Relaxed point defects in La4O4SeS2 (Amm2)

Each is one defect in a periodic cell, named by the atoms that it adds and removes. Nearby atoms may have rearranged, and its site needn't be the most stable one. Unless it was free, the lattice is the bulk crystal's, which may come from another functional.

One La vacancy (La19O20S10Se5, charge -3), relaxed in r2SCAN:
54
Lattice="-8.5313 -2.0338 6.513 -8.5313 -2.0338 -6.513 8.5313 -8.1352 0" pbc="T T T"
La -4.273 -6.131 -6.363
O -4.291 -4.09 -5.057
O -4.224 -8.134 -5.023
La -2.017 -8.15 -4.099
La -6.496 -4.084 -4.1
Se 0.011 -10.159 -2.499
Se 0.004 -6.132 -2.453
Se -8.507 -6.073 -2.444
S -5.296 -6.095 -1.981
S -5.383 -2.03 -1.99
S -3.223 -2.049 -2.007
S -5.339 -10.122 -1.891
S -3.195 -10.134 -1.932
S -11.738 -6.121 -1.919
S -3.149 -6.105 -1.95
La 0.038 -8.174 0.039
La -8.523 -8.108 0.006
La -0.007 -4.104 0.013
La -8.505 -4.032 0.022
La -12.798 -4.065 0.12
La 4.237 -8.181 0.161
La -4.258 -8.102 0.165
La -4.305 -4.017 0.179
O 2.109 -7.883 0.919
O -6.442 -4.319 0.91
O -0.241 -10.173 1.011
O -8.492 -10.158 1.142
O -10.627 -8.156 1.117
O -6.431 -8.105 1.137
O 6.502 -8.095 1.094
O -14.953 -4.069 1.114
O -10.689 -4.113 1.141
O -2.064 -4.087 1.141
O 2.099 -4.096 1.132
O 0.025 -2.033 1.13
O -2.136 -8.092 1.166
O -8.586 -6.114 1.194
O -0.032 -6.097 1.201
O -4.01 -2.023 1.287
O -4.274 -10.161 1.456
O -4.252 -6.09 1.497
La -6.478 -10.151 2.414
La -2 -10.17 2.416
La 2.04 -6.187 2.427
La -10.586 -6.101 2.435
La -6.5 -6.011 2.421
La -2.037 -2.024 2.398
La -2.039 -6.098 2.457
Se -0.076 -8.058 4.103
Se -8.637 -4.153 4.096
S -5.336 -8.135 4.542
S -3.181 -8.13 4.569
S -5.349 -4.11 4.622
La -8.499 -2.027 6.46

One La vacancy (La19O20S10Se5, charge -2, atomic moments summing to 0.6 μB), loosely relaxed in r2SCAN:
54
Lattice="-8.5313 -2.0338 6.513 -8.5313 -2.0338 -6.513 8.5313 -8.1352 0" pbc="T T T"
La -4.27 -6.142 -6.348
O -4.292 -4.095 -5.061
O -4.219 -8.129 -5.013
La -2.018 -8.149 -4.089
La -6.491 -4.084 -4.1
Se 0.017 -10.155 -2.476
Se -8.535 -6.101 -2.431
Se 0.04 -6.106 -2.441
S -3.235 -10.171 -1.961
S -5.292 -6.103 -1.985
S -5.353 -2.036 -1.998
S -3.192 -2.017 -2.001
S -5.373 -10.123 -1.898
S -3.147 -6.097 -1.949
La 0.046 -8.175 0.046
La -8.523 -8.105 0.018
La -17.039 -4.062 -0.013
La -0.002 -4.104 0.024
La -8.501 -4.027 0.031
La -12.813 -4.07 0.122
La 4.24 -8.186 0.183
La -4.265 -8.103 0.152
La -4.307 -4.007 0.175
O 2.112 -7.876 0.918
O -6.44 -4.313 0.911
O -0.238 -10.172 1.025
O -10.626 -8.149 1.13
O -6.433 -8.106 1.131
O 6.499 -8.094 1.119
O -14.957 -4.069 1.127
O -10.698 -4.116 1.127
O -2.066 -4.089 1.132
O 2.101 -4.096 1.139
O 0.025 -2.038 1.142
O -8.494 -10.152 1.154
O -2.144 -8.094 1.154
O -8.589 -6.115 1.199
O -0.038 -6.093 1.204
O -4.019 -2.025 1.298
O -4.28 -10.162 1.437
O -4.255 -6.091 1.474
La -2.02 -10.173 2.395
La -6.467 -10.15 2.409
La 2.04 -6.18 2.422
La -10.596 -6.091 2.419
La -2.058 -6.097 2.425
La -6.494 -6.013 2.408
La -2.045 -2.031 2.396
Se -0.035 -8.109 4.083
Se -8.605 -4.096 4.087
S -5.273 -8.101 4.52
S -3.127 -8.16 4.589
S -5.398 -4.13 4.627
S -3.269 -4.081 4.556

One O vacancy (La20O19S10Se5, charge +2), relaxed in r2SCAN:
54
Lattice="-8.5313 -2.0338 6.513 -8.5313 -2.0338 -6.513 8.5313 -8.1352 0" pbc="T T T"
La -4.266 -6.098 -6.37
O -4.311 -8.172 -5.074
O -4.222 -4.025 -5.075
La -2.071 -8.149 -4.096
La -6.461 -4.048 -4.096
Se -8.52 -6.133 -2.478
Se -0.015 -6.059 -2.479
Se 0.002 -10.164 -2.349
S -3.203 -10.164 -1.95
S -5.34 -6.11 -1.951
S -3.191 -6.09 -1.951
S -5.325 -2.034 -1.951
S -5.349 -10.151 -1.942
S -11.668 -6.108 -1.943
S 3.138 -6.09 -1.939
S -3.179 -2.047 -1.942
La -0.009 -7.961 -0.116
La -8.522 -4.23 -0.111
La -8.539 -8.189 -0.022
La 0.009 -4.007 -0.024
La -4.262 -8.135 0.127
La 4.243 -8.15 0.136
La -4.268 -4.062 0.124
La -12.774 -4.049 0.133
O 1.984 -8.275 1.095
O -2.006 -8.245 1.094
O -10.634 -8.146 1.133
O -6.432 -8.138 1.116
O 6.418 -8.141 1.117
O -8.53 -6.127 1.114
O 0 -6.067 1.112
O -14.948 -4.056 1.118
O -2.097 -4.06 1.116
O 2.103 -4.051 1.133
O -6.521 -3.952 1.096
O -10.518 -3.924 1.095
O -8.543 -10.185 1.166
O 0.013 -2.011 1.164
O -4.265 -6.098 1.438
O -4.272 -10.159 1.495
O -4.256 -2.039 1.497
La -6.512 -10.17 2.429
La -10.566 -6.099 2.414
La -6.489 -6.108 2.407
La -2.039 -6.091 2.406
La 2.033 -6.097 2.414
La -2.016 -2.026 2.429
La -2.22 -10.157 2.555
La -6.31 -2.039 2.554
Se -0.019 -8.203 3.954
Se -8.513 -3.99 3.955
S -3.244 -8.124 4.565
S -5.286 -4.074 4.563
La 0 -10.166 6.5

One O vacancy (La20O19S10Se5, charge +1, atomic moments summing to 0.4 μB), relaxed in r2SCAN:
54
Lattice="-8.5313 -2.0338 6.513 -8.5313 -2.0338 -6.513 8.5313 -8.1352 0" pbc="T T T"
La -4.265 -6.099 -6.374
O -4.287 -8.15 -5.07
O -4.244 -4.047 -5.07
La -2.05 -8.14 -4.096
La -6.48 -4.057 -4.095
Se -8.53 -6.102 -2.461
Se -0.004 -6.09 -2.465
Se 0 -10.165 -2.401
S -5.348 -10.157 -1.952
S -3.199 -10.166 -1.955
S -11.7 -6.103 -1.951
S -5.34 -6.102 -1.956
S -3.19 -6.096 -1.957
S 3.17 -6.095 -1.95
S -5.33 -2.031 -1.955
S -3.181 -2.04 -1.952
La -8.532 -8.158 -0.022
La -0.002 -8.054 -0.041
La -8.528 -4.141 -0.039
La 0.002 -4.039 -0.021
La -4.263 -8.134 0.128
La 4.256 -8.137 0.135
La -12.788 -4.06 0.135
La -4.268 -4.063 0.127
O -2.054 -8.184 1.108
O 2.047 -8.196 1.111
O -10.629 -8.139 1.121
O -6.431 -8.134 1.115
O 6.426 -8.135 1.117
O -8.53 -6.111 1.134
O 0 -6.083 1.134
O -14.957 -4.061 1.118
O -2.099 -4.062 1.115
O 2.099 -4.059 1.123
O -10.579 -4.002 1.109
O -6.475 -4.012 1.109
O -8.535 -10.174 1.151
O 0.004 -2.022 1.153
O -4.265 -6.098 1.439
O -4.266 -10.162 1.469
O -4.265 -2.034 1.469
La -6.503 -10.167 2.423
La -10.57 -6.101 2.415
La -6.487 -6.102 2.412
La -2.043 -6.093 2.412
La 2.041 -6.096 2.416
La -2.031 -2.027 2.424
La -2.139 -10.164 2.492
La -6.393 -2.033 2.494
Se -0.01 -8.178 3.984
Se -8.522 -4.018 3.985
S -3.212 -8.126 4.555
S -5.319 -4.073 4.556
La 0 -10.167 6.498

One Se vacancy (La20O20S10Se4, charge +2), loosely relaxed in r2SCAN:
54
Lattice="-8.5313 -2.0338 6.513 -8.5313 -2.0338 -6.513 8.5313 -8.1352 0" pbc="T T T"
La -4.265 -6.104 -6.459
La -8.531 -2.036 -6.484
O -4.28 -8.102 -5.154
O -4.252 -4.104 -5.153
La -2.12 -8.11 -4.126
La -6.412 -4.099 -4.123
Se 0.076 -6.164 -2.443
Se -8.609 -6.045 -2.439
S -4.01 -10.167 -2.254
S -4.527 -2.04 -2.251
S -5.339 -6.111 -1.973
S -3.193 -6.099 -1.975
S -1.941 -10.167 -1.774
S -6.597 -2.038 -1.773
La -8.526 -8.168 0.011
La 0.019 -8.087 0.024
La -8.549 -4.119 0.027
La -0.004 -4.043 0.014
La -4.21 -8.101 0.118
La 4.236 -8.123 0.122
La -12.767 -4.084 0.122
La -4.322 -4.11 0.121
O 6.393 -8.154 1.147
O -10.635 -8.145 1.094
O -6.399 -8.149 1.074
O -14.924 -4.059 1.144
O -2.132 -4.058 1.073
O 2.105 -4.063 1.098
O -2.07 -8.091 1.176
O 2.125 -8.104 1.16
O -8.541 -6.117 1.182
O 0.01 -6.091 1.182
O -10.655 -4.105 1.16
O -6.459 -4.115 1.177
O -8.531 -2.035 1.161
O -8.534 -10.21 1.264
O -4.216 -10.137 1.314
O -4.315 -2.069 1.316
O 0.002 -1.998 1.263
O -4.263 -6.105 1.438
La -2.039 -10.156 2.375
La -6.394 -10.146 2.379
La -10.602 -6.146 2.403
La -6.489 -6.135 2.428
La -2.038 -6.072 2.432
La 2.07 -6.061 2.403
La -6.49 -2.054 2.377
La -2.135 -2.066 2.388
Se 0.394 -8.134 4.153
Se -8.929 -4.077 4.161
S -5.162 -8.167 4.47
S -3.372 -4.043 4.472
S -3.019 -8.174 4.575
S -5.514 -4.034 4.578

One Se vacancy (La20O20S10Se4, charge -2), relaxed in r2SCAN:
54
Lattice="-8.5313 -2.0338 6.513 -8.5313 -2.0338 -6.513 8.5313 -8.1352 0" pbc="T T T"
La -4.265 -6.105 -6.402
O -4.284 -8.15 -5.112
O -4.245 -4.062 -5.114
La -2.115 -8.161 -4.098
La -6.413 -4.046 -4.098
Se -8.463 -6.062 -2.483
Se -0.074 -6.148 -2.48
S -5.343 -6.094 -2.003
S -3.189 -6.115 -2.005
S -5.444 -10.187 -1.929
S -11.578 -6.111 -1.944
S 3.042 -6.097 -1.938
S -3.105 -2.024 -1.943
S -1.867 -10.187 -1.763
S -6.678 -2.019 -1.766
La -0.015 -8.245 -0.064
La -8.516 -3.966 -0.066
La -4.236 -8.211 0.019
La 4.217 -8.203 0.027
La -8.522 -8.143 0.022
La -0.004 -4.065 0.022
La -12.745 -4.005 0.027
La -4.294 -3.999 0.019
O -10.629 -8.15 1.107
O -6.409 -8.157 1.097
O -2.134 -8.154 1.108
O 2.103 -8.145 1.148
O 6.404 -8.139 1.121
O -8.521 -6.072 1.114
O -0.008 -6.134 1.115
O -14.931 -4.069 1.124
O -10.632 -4.065 1.146
O -6.396 -4.054 1.108
O -2.119 -4.052 1.092
O 2.102 -4.06 1.11
O -8.527 -10.227 1.242
O 0 -1.98 1.24
O -4.265 -6.103 1.327
O -8.531 -2.037 1.264
O -4.259 -10.18 1.407
O -4.271 -2.027 1.406
La -6.443 -6.08 2.344
La -2.088 -6.128 2.343
La -6.435 -10.178 2.422
La 2.037 -6.163 2.424
La -10.567 -6.045 2.423
La -2.094 -2.031 2.418
La -2.07 -10.199 2.474
La -6.462 -2.009 2.474
Se -0.307 -8.108 4.089
Se -8.232 -4.098 4.09
S -3.311 -8.115 4.498
S -5.224 -4.092 4.5
La -8.528 -2.036 6.491

One Se vacancy (La20O20S10Se4, charge -4), relaxed in r2SCAN:
54
Lattice="-8.5313 -2.0338 6.513 -8.5313 -2.0338 -6.513 8.5313 -8.1352 0" pbc="T T T"
La -4.26 -6.105 -6.379
O -4.252 -8.1 -5.059
O -4.272 -4.113 -5.067
La -2.045 -8.072 -4.065
La -6.462 -4.123 -4.053
Se 0.43 -6.192 -2.5
Se -8.998 -6.019 -2.506
S -5.199 -10.31 -2.072
S -3.387 -1.9 -2.118
S -1.787 -10.052 -1.789
S -6.77 -2.151 -1.776
S -2.658 -5.927 -1.742
S -5.978 -6.296 -1.64
La -0.051 -8.213 -0.081
La -4.201 -8.123 -0.092
La -4.329 -4.091 -0.09
La -8.468 -4.009 -0.082
La 4.238 -8.161 0.038
La -8.406 -8.09 -0.022
La -17.045 -4.066 0.01
La -0.087 -4.106 -0.01
La -12.759 -4.048 0.038
O -6.339 -8.203 1.09
O -2.132 -8.15 1.135
O -10.593 -8.11 1.128
O 2.11 -8.111 1.105
O 6.418 -8.102 1.126
O -8.488 -6.093 1.144
O -0.031 -6.114 1.135
O -14.929 -4.108 1.149
O -10.632 -4.098 1.093
O -2.174 -4.006 1.058
O -8.489 -10.204 1.219
O -6.389 -4.056 1.152
O 2.075 -4.1 1.158
O -8.527 -2.039 1.222
O -0.015 -1.999 1.226
O -4.223 -10.19 1.32
O -4.298 -2.015 1.321
O -4.258 -6.102 1.361
La -6.332 -10.192 2.42
La -2.07 -10.202 2.432
La -6.412 -6.097 2.359
La -2.112 -6.112 2.351
La -6.459 -2.009 2.437
La -2.184 -2.012 2.406
La 2.034 -6.154 2.47
La -10.56 -6.06 2.464
Se -0.065 -8.099 4.039
Se -8.495 -4.103 4.046
S -5.242 -8.139 4.496
S -3.306 -4.067 4.476
S -3.041 -8.092 4.604
S -5.512 -4.119 4.621

One Se vacancy (La20O20S10Se4, charge +1, atomic moments summing to 0.6 μB), relaxed in r2SCAN:
54
Lattice="-8.5313 -2.0338 6.513 -8.5313 -2.0338 -6.513 8.5313 -8.1352 0" pbc="T T T"
La -8.528 -2.038 -6.484
La -4.272 -6.093 -6.435
O -0.018 -8.183 -5.239
O -4.29 -8.116 -5.164
O -4.268 -4.1 -5.144
La -2.135 -8.125 -4.126
La -6.42 -4.064 -4.079
Se -8.607 -6.076 -2.437
Se 0.075 -6.141 -2.416
S -4.079 -2.038 -2.3
S -3.982 -10.17 -2.222
S -5.338 -6.136 -1.983
S -3.186 -6.125 -1.975
S -1.875 -10.174 -1.854
S -6.997 -2.044 -1.851
La -8.533 -8.152 0.049
La -0.005 -8.154 0.008
La -8.555 -4.069 -0.004
La 0.007 -4.042 0.018
La 4.229 -8.163 0.078
La -4.238 -8.106 0.142
La -12.781 -4.085 0.132
La -4.321 -4.074 0.073
O 6.386 -8.162 1.107
O -10.649 -8.137 1.124
O -6.415 -8.141 1.104
O 2.119 -8.129 1.136
O -14.933 -4.058 1.138
O -10.666 -4.085 1.135
O -6.454 -4.093 1.146
O -2.13 -4.056 1.06
O 2.099 -4.065 1.11
O -2.101 -8.121 1.189
O -8.549 -6.093 1.182
O -0.002 -6.105 1.173
O -8.565 -2.042 1.239
O -4.259 -10.143 1.323
O -4.308 -2.072 1.315
O 0.006 -1.993 1.268
O -4.274 -6.091 1.425
La -6.42 -10.178 2.436
La -2.092 -10.197 2.434
La -10.618 -6.102 2.431
La -6.504 -6.112 2.419
La -2.054 -6.079 2.407
La 2.058 -6.081 2.384
La -6.502 -2.05 2.378
La -2.13 -2.058 2.375
Se -8.778 -4.069 4.134
Se 0.457 -8.129 4.211
S -5.155 -8.147 4.473
S -3.321 -4.034 4.484
S -3.009 -8.144 4.593
S -5.47 -4.028 4.563

One Se vacancy (La20O20S10Se4, charge -1, atomic moments summing to 0.7 μB), loosely relaxed in r2SCAN:
54
Lattice="-8.5313 -2.0338 6.513 -8.5313 -2.0338 -6.513 8.5313 -8.1352 0" pbc="T T T"
La -8.528 -2.037 -6.497
La -4.262 -6.105 -6.402
O -0.007 -8.186 -5.247
O -4.273 -8.144 -5.145
O -4.254 -4.067 -5.149
La -2.131 -8.156 -4.094
La -6.394 -4.051 -4.095
Se -8.517 -6.063 -2.462
Se -0.014 -6.138 -2.465
S -4.949 -10.178 -2.161
S -3.601 -2.031 -2.167
S -5.338 -6.096 -1.99
S -3.188 -6.112 -1.989
S -6.994 -2.028 -1.869
S -1.609 -10.18 -1.844
La -0.011 -8.201 -0.007
La -8.548 -8.137 0.048
La -8.523 -4.008 -0.009
La -4.241 -8.174 0.059
La 4.237 -8.195 0.05
La 0.022 -4.073 0.051
La -12.762 -4.014 0.052
La -4.286 -4.034 0.056
O -6.417 -8.155 1.087
O 2.122 -8.151 1.125
O 6.401 -8.159 1.114
O -10.642 -8.135 1.138
O -2.129 -8.15 1.143
O -10.651 -4.06 1.127
O -6.401 -4.057 1.135
O -2.112 -4.053 1.083
O 2.117 -4.074 1.134
O -14.927 -4.05 1.111
O -8.539 -6.086 1.167
O 0.01 -6.122 1.166
O -8.532 -2.037 1.274
O 0.012 -1.988 1.265
O -4.255 -10.154 1.371
O -4.264 -6.103 1.376
O -4.274 -2.052 1.372
La -6.415 -10.17 2.426
La 2.078 -6.163 2.439
La -6.475 -6.084 2.376
La -2.052 -6.12 2.378
La -10.61 -6.04 2.441
La -2.11 -2.041 2.422
La -2.074 -10.201 2.475
La -6.458 -2.011 2.473
Se -0.043 -8.124 4.102
Se -8.486 -4.089 4.106
S -5.353 -8.138 4.533
S -3.192 -8.123 4.536
S -5.334 -4.087 4.536
S -3.172 -4.071 4.533

One Se vacancy (La20O20S10Se4, charge -3, atomic moments summing to 0.7 μB), relaxed in r2SCAN:
54
Lattice="-8.5313 -2.0338 6.513 -8.5313 -2.0338 -6.513 8.5313 -8.1352 0" pbc="T T T"
La -4.262 -6.107 -6.385
O -4.272 -8.13 -5.087
O -4.252 -4.086 -5.093
La -2.096 -8.124 -4.068
La -6.421 -4.084 -4.063
Se -8.745 -6.059 -2.519
Se 0.199 -6.146 -2.516
S -5.337 -10.226 -1.988
S -3.244 -1.987 -2.026
S -2.854 -6.092 -1.853
S -1.835 -10.169 -1.772
S -5.708 -6.121 -1.828
S -6.727 -2.036 -1.771
La -0.035 -8.23 -0.077
La -8.493 -3.983 -0.077
La -4.222 -8.159 -0.04
La 4.222 -8.191 0.034
La -8.483 -8.132 0.014
La -17.05 -4.068 0
La -4.306 -4.051 -0.04
La -0.028 -4.077 0.016
La -12.748 -4.016 0.032
O -6.382 -8.172 1.078
O -2.134 -8.157 1.118
O -10.61 -8.136 1.12
O 2.103 -8.127 1.132
O 6.409 -8.127 1.125
O -8.507 -6.081 1.113
O -0.015 -6.127 1.113
O -14.925 -4.083 1.138
O -10.629 -4.084 1.125
O 2.091 -4.077 1.134
O -6.393 -4.048 1.125
O -2.138 -4.034 1.063
O -8.514 -10.219 1.239
O -8.53 -2.037 1.24
O 0 -1.987 1.237
O -4.24 -10.182 1.37
O -4.263 -6.101 1.353
O -4.284 -2.024 1.371
La -6.432 -6.084 2.346
La -2.097 -6.122 2.342
La -6.387 -10.179 2.419
La -10.562 -6.055 2.449
La -2.132 -2.028 2.41
La -2.068 -10.201 2.454
La 2.034 -6.155 2.453
La -6.463 -2.008 2.456
Se -0.191 -8.106 4.062
Se -8.363 -4.098 4.064
S -5.361 -8.128 4.539
S -3.174 -8.107 4.547
S -3.184 -4.078 4.525
S -5.369 -4.102 4.556

One S vacancy (La20O20S9Se5, charge +2), loosely relaxed in r2SCAN:
54
Lattice="-8.5313 -2.0338 6.513 -8.5313 -2.0338 -6.513 8.5313 -8.1352 0" pbc="T T T"
La -0.01 -10.138 -6.483
La -4.303 -6.12 -6.406
O -4.258 -8.139 -5.069
O -4.294 -4.082 -5.09
La -6.525 -4.11 -4.159
La -2.033 -8.092 -4.07
Se -0.022 -6.083 -2.463
Se -8.711 -6.097 -2.449
Se -8.071 -2.034 -2.359
S -5.151 -10.184 -2.035
S -3.274 -6.067 -1.993
S -5.422 -6.034 -1.951
S -3.005 -10.18 -1.914
S -2.503 -2.037 -1.81
La -8.548 -8.13 -0.041
La 0.006 -8.133 -0.016
La -8.533 -4.071 0.003
La -0.042 -4.121 0.021
La -4.255 -8.144 0.081
La -12.814 -4.07 0.119
La 4.332 -8.061 0.166
La -4.24 -4.131 0.174
O -10.656 -8.134 1.072
O -6.431 -8.137 1.068
O -2.108 -8.132 1.1
O 2.135 -8.13 1.072
O -14.963 -4.053 1.135
O -10.645 -4.083 1.118
O 2.069 -4.105 1.125
O -0.028 -2.043 1.146
O -8.54 -10.149 1.17
O 6.445 -8.1 1.206
O -8.522 -6.108 1.164
O -0.009 -6.12 1.186
O -6.418 -4.072 1.163
O -2.129 -4.11 1.154
O -8.518 -2.033 1.176
O -4.261 -2.02 1.322
O -4.271 -10.167 1.425
O -4.278 -6.118 1.413
La -6.496 -10.126 2.367
La -2.059 -10.137 2.367
La -6.48 -6.156 2.38
La -10.603 -6.141 2.367
La -2.057 -6.136 2.444
La 2.033 -6.111 2.431
La -6.447 -1.993 2.364
La -2.064 -2.047 2.408
Se 0.093 -8.168 4.055
Se -8.841 -4.068 4.136
S -3.589 -4.072 4.415
S -5.3 -8.199 4.53
S -3.15 -8.165 4.554
S -5.722 -4.079 4.674

One interstitial La atom (La21O20S10Se5, charge +3), loosely relaxed in r2SCAN:
56
Lattice="-8.5313 -2.0338 6.513 -8.5313 -2.0338 -6.513 8.5313 -8.1352 0" pbc="T T T"
La -0.026 -10.174 -6.483
La -4.288 -6.097 -6.414
O -4.265 -8.075 -5.107
O -4.29 -4.043 -5.077
La -2.093 -8.074 -4.133
La -6.529 -4.1 -4.061
Se -0.118 -10.166 -2.514
Se -8.606 -6.14 -2.464
Se -0.107 -6.082 -2.466
S -3.885 -10.152 -2.344
S -3.285 -6.08 -1.982
S -3.305 -2.064 -1.967
S 3.025 -6.168 -1.895
S -5.439 -6.039 -1.93
S -5.449 -2.023 -1.908
S -5.982 -10.179 -1.835
La -1.968 -10.156 -0.308
La -8.555 -8.171 -0.009
La 0.378 -7.93 -0.037
La -8.186 -4.277 -0.027
La 0.02 -4.036 -0.006
La -4.451 -8.004 0.116
La -12.993 -4.197 0.114
La -4.228 -4.084 0.148
La 4.305 -8.137 0.178
O -2.037 -8.192 0.85
O -10.587 -3.991 0.894
O -8.486 -2.031 0.984
O -10.64 -8.098 1.085
O 6.427 -8.131 1.138
O -2.082 -4.108 1.105
O 2.106 -4.042 1.145
O -8.537 -10.165 1.182
O -6.46 -8.133 1.193
O -8.495 -6.132 1.186
O 0.073 -6.08 1.184
O -15 -4.081 1.197
O -6.345 -4.131 1.231
O -0.025 -2.04 1.171
O -4.138 -10.17 1.269
O 2.201 -8.101 1.268
O -4.272 -2.078 1.418
O -4.269 -6.157 1.472
La -6.514 -10.16 2.415
La -10.59 -6.087 2.365
La -2.033 -6.131 2.365
La -2.081 -2.083 2.389
La -6.486 -2.047 2.435
La 2.104 -6.027 2.49
La -6.493 -6.148 2.551
La -2.116 -10.209 2.775
Se -0.279 -8.175 4.048
Se -8.632 -4.043 4.017
S -3.343 -8.153 4.517
S -3.269 -4.08 4.515
S -5.412 -4.078 4.553

One interstitial O atom (La20O21S10Se5, charge +2), loosely relaxed in r2SCAN:
56
Lattice="-8.5313 -2.0338 6.513 -8.5313 -2.0338 -6.513 8.5313 -8.1352 0" pbc="T T T"
La -8.454 -2.099 -6.483
La -4.194 -6.08 -6.421
O -4.191 -8.137 -5.216
O -4.187 -4.091 -5.082
La -2.01 -8.174 -4.188
La -6.421 -4.101 -4.062
Se -0.153 -10.171 -2.456
Se -8.358 -6.172 -2.456
Se 0.011 -6.096 -2.449
S -3.787 -10.164 -2.169
S -5.109 -6.162 -2.066
S -11.582 -6.107 -1.977
S -5.331 -2.024 -1.996
S -3.185 -2.019 -2.046
S -2.968 -6.133 -1.927
S 2.15 -6.083 -1.769
S -5.756 -10.159 -1.458
La 0.09 -8.151 -0.022
La 4.313 -8.161 0.05
La -8.439 -8.089 0.049
La -8.468 -4.061 -0.045
La -4.189 -4.052 0.033
La 0.113 -4.063 -0.005
La -12.759 -4.158 0.111
La -4.2 -8.067 0.152
O -6.365 -4.068 1.033
O 2.195 -8.171 1.085
O 6.469 -8.158 1.075
O -10.556 -8.137 1.133
O -2.038 -8.136 1.079
O -10.582 -4.073 1.053
O -2.024 -4.049 1.069
O 2.2 -4.041 1.108
O -8.429 -10.182 1.15
O 0.068 -10.151 1.177
O -6.35 -8.091 1.212
O -8.471 -6.076 1.173
O 0.088 -6.124 1.182
O -14.898 -4.126 1.167
O 0.056 -2.06 1.184
O -4.242 -10.2 1.318
O -4.211 -6.038 1.379
O -4.197 -2.052 1.351
La -2.044 -10.196 2.338
La 2.161 -6.107 2.341
La -6.385 -2.059 2.348
La -6.404 -10.202 2.384
La -10.524 -6.059 2.387
La -6.399 -6.031 2.398
La -2.01 -6.047 2.354
La -2.016 -2.063 2.379
O 1.681 -8.149 3.884
Se -8.457 -4.033 4.045
S -3.385 -8.125 4.306
Se -1.146 -8.137 4.46
S -5.2 -4.053 4.49

One interstitial O atom (La20O21S10Se5, charge +4), loosely relaxed in r2SCAN:
56
Lattice="-8.5313 -2.0338 6.513 -8.5313 -2.0338 -6.513 8.5313 -8.1352 0" pbc="T T T"
La -8.58 -2.077 -6.454
La -4.246 -6.047 -6.449
O -4.278 -4.033 -5.096
La -2.154 -8.132 -4.149
La -6.48 -4.048 -4.061
Se -0.125 -6.056 -2.491
Se -0.312 -10.125 -2.402
O -4.197 -8.851 -2.389
Se -8.151 -6.152 -2.387
S -3.863 -5.877 -2.395
S -4.722 -10.329 -2.315
S -5.388 -2.027 -1.969
S -3.243 -2.015 -2.017
S 3.057 -6.07 -1.946
S -11.563 -6.03 -1.931
S -6.518 -10.287 -1.36
S -2.094 -6.164 -1.367
La -8.543 -4.073 -0.065
La 0.013 -8.179 0.045
La 0.034 -4.006 0.016
La -8.545 -8.068 0.06
La 4.243 -8.142 0.063
La -4.198 -3.991 0.087
La -4.239 -8.119 0.191
La -12.837 -4.148 0.179
O -6.395 -4.067 1.012
O -8.555 -10.157 1.149
O -10.64 -8.103 1.14
O 6.374 -8.126 1.138
O 0.029 -6.079 1.141
O -10.655 -4.053 1.077
O 2.14 -4.026 1.12
O -2.092 -8.16 1.215
O -6.402 -8.083 1.181
O 2.109 -8.142 1.159
O -8.521 -6.067 1.202
O -14.994 -4.101 1.196
O -2.065 -4.008 1.18
O -8.532 -2.058 1.172
O -0.008 -2.025 1.23
O -4.295 -10.175 1.335
O -4.212 -6.065 1.318
O 4.263 -6.074 1.256
O -4.251 -2.049 1.384
La 2.137 -6.042 2.313
La -6.461 -2.112 2.322
La -6.507 -10.197 2.381
La -2.082 -10.225 2.397
La -10.601 -6.024 2.39
La -6.428 -6.016 2.37
La -2.033 -6.02 2.38
La -2.057 -2.029 2.428
Se 0.07 -8.128 3.992
Se -8.494 -4.034 4.062
S -3.348 -8.104 4.444
S -5.178 -3.99 4.464

One interstitial O atom (La20O21S10Se5, charge -2), loosely relaxed in r2SCAN:
56
Lattice="-8.5313 -2.0338 6.513 -8.5313 -2.0338 -6.513 8.5313 -8.1352 0" pbc="T T T"
La -4.31 -6.139 -6.314
O -4.296 -4.069 -5.09
O -4.274 -8.14 -4.98
La -2.004 -8.093 -4.123
La -6.516 -4.032 -4.113
La -6.525 -8.14 -3.792
Se 0.074 -10.111 -2.469
Se -8.662 -5.968 -2.523
Se 0.022 -6.103 -2.44
S -5.042 -10.487 -2.126
S -5.082 -5.79 -2.107
S -2.929 -10.248 -1.966
S -2.963 -6 -1.957
S -5.356 -1.955 -1.961
S -3.204 -1.981 -1.97
S 3.102 -6.091 -1.908
O -6.539 -8.152 -1.448
La -8.367 -8.134 -0.166
La -4.56 -8.132 -0.105
La -0.035 -8.098 0.049
La -8.571 -4.052 -0.031
La -12.817 -4.11 0.105
La 0.001 -4.102 0.055
La -4.28 -4.023 0.105
La 4.197 -8.089 0.193
O -8.511 -10.169 1.12
O -0.064 -10.168 1.126
O -2.184 -8.126 1.054
O 6.41 -8.107 1.107
O -8.521 -6.087 1.116
O -14.99 -4.077 1.071
O -10.657 -4.081 1.085
O -2.137 -4.065 1.108
O -6.465 -4.041 1.078
O -0.039 -2.021 1.128
O -10.693 -8.135 1.151
O 2.053 -8.15 1.189
O -0.06 -6.101 1.243
O 2.066 -4.06 1.195
O -4.337 -10.18 1.331
O -6.423 -8.125 1.301
O -4.345 -6.082 1.342
O -4.303 -2.019 1.419
La -2.148 -10.132 2.335
La -6.491 -10.167 2.416
La -10.565 -6.117 2.371
La -6.514 -6.083 2.415
La -2.161 -6.146 2.359
La -6.546 -2.061 2.403
La -2.075 -2.024 2.396
Se -0.147 -8.268 3.981
Se -8.587 -4.104 4.042
S -3.295 -4.115 4.515
S -3.269 -8.143 4.558
S -5.448 -4.134 4.58
La -0.042 -10.165 6.483
